Relaxed crystal structures

Ni2TaTe2 (Pnma), relaxed in PBE:
{"group": "Pnma", "cell": {"a": 6.491, "b": 3.568, "c": 18.983}, "sites": [["Ni", "4c", 0.0928, 0.25, 0.1896], ["Ni", "4c", 0.2024, 0.25, 0.3107], ["Ta", "4c", 0.1027, 0.25, 0.7263], ["Te", "4c", 0.1021, 0.25, 0.8817], ["Te", "4c", 0.3973, 0.25, 0.1056]]}

NiTe (P63/mmc), relaxed in PBE:
{"group": "P6_3/mmc", "cell": {"a": 4.03, "c": 5.288}, "sites": [["Ni", "2a", 0, 0, 0], ["Te", "2c", "1/3", "2/3", 0.25]]}

Y5Ni2Te2 (Cmcm), relaxed in PBE:
{"group": "Cmcm", "cell": {"a": 3.999, "b": 15.087, "c": 14.966}, "sites": [["Y", "4c", 0, 0.1054, 0.25], ["Y", "8f", 0, 0.4589, 0.1236], ["Y", "8f", 0, 0.7585, 0.1267], ["Ni", "4c", 0, 0.3141, 0.25], ["Ni", "4c", 0, 0.9107, 0.25], ["Te", "8f", 0, 0.1145, 0.0404]]}

NiCoTe2 (P-3m1), relaxed in PBE:
{"group": "P-3m1", "cell": {"a": 3.976, "c": 5.286}, "sites": [["Co", "1a", 0, 0, 0], ["Ni", "1b", 0, 0, 0.5], ["Te", "2d", "1/3", "2/3", 0.2391]]}

Sc5Ni2Te2 (Cmcm), relaxed in PBE:
{"group": "Cmcm", "cell": {"a": 3.806, "b": 14.259, "c": 13.982}, "sites": [["Sc", "4c", 0, 0.11, 0.25], ["Sc", "8f", 0, 0.4649, 0.1285], ["Sc", "8f", 0, 0.7583, 0.1322], ["Ni", "4c", 0, 0.3122, 0.25], ["Ni", "4c", 0, 0.9193, 0.25], ["Te", "8f", 0, 0.1182, 0.0387]]}

Ni3Te4 (Fd-3m), relaxed in PBE:
{"group": "Fd-3m", "origin": 2, "cell": {"a": 10.734}, "sites": [["Ni", "8a", 0.125, 0.125, 0.125], ["Ni", "16d", 0.5, 0.5, 0.5], ["Te", "32e", 0.2586, 0.2586, 0.2586]]}

Ni3Te2 (P21/m), relaxed in PBE:
{"group": "P2_1/m", "cell": {"a": 7.577, "b": 3.819, "c": 6.128, "beta": 88.56}, "sites": [["Ni", "2e", 0.376, 0.25, 0.0071], ["Ni", "2e", 0.8711, 0.25, 0.9909], ["Ni", "2e", 0.1346, 0.25, 0.7116], ["Te", "2e", 0.1167, 0.25, 0.2872], ["Te", "2e", 0.6206, 0.25, 0.2771]]}

Ni2CoTe2 (P21/m), relaxed in PBE:
{"group": "P2_1/m", "cell": {"a": 7.596, "b": 3.829, "c": 6.074, "beta": 88.81}, "sites": [["Ni", "2e", 0.3785, 0.25, 0.0074], ["Co", "2e", 0.8754, 0.25, 0.9943], ["Ni", "2e", 0.1359, 0.25, 0.7104], ["Te", "2e", 0.1199, 0.25, 0.2822], ["Te", "2e", 0.624, 0.25, 0.2786]]}

Ni2RhTe2 (P21/m), relaxed in PBE:
{"group": "P2_1/m", "cell": {"a": 7.673, "b": 3.934, "c": 6.13, "beta": 89.02}, "sites": [["Ni", "2e", 0.3815, 0.25, 0.0081], ["Rh", "2e", 0.8687, 0.25, 0.9837], ["Ni", "2e", 0.1558, 0.25, 0.7015], ["Te", "2e", 0.1222, 0.25, 0.2919], ["Te", "2e", 0.6158, 0.25, 0.2857]]}

La5Ni2Te2 (Cmcm), relaxed in PBE:
{"group": "Cmcm", "cell": {"a": 4.195, "b": 15.754, "c": 15.69}, "sites": [["La", "4c", 0, 0.1057, 0.25], ["La", "8f", 0, 0.4573, 0.1237], ["La", "8f", 0, 0.7569, 0.1245], ["Ni", "4c", 0, 0.3077, 0.25], ["Ni", "4c", 0, 0.9081, 0.25], ["Te", "8f", 0, 0.1131, 0.0402]]}
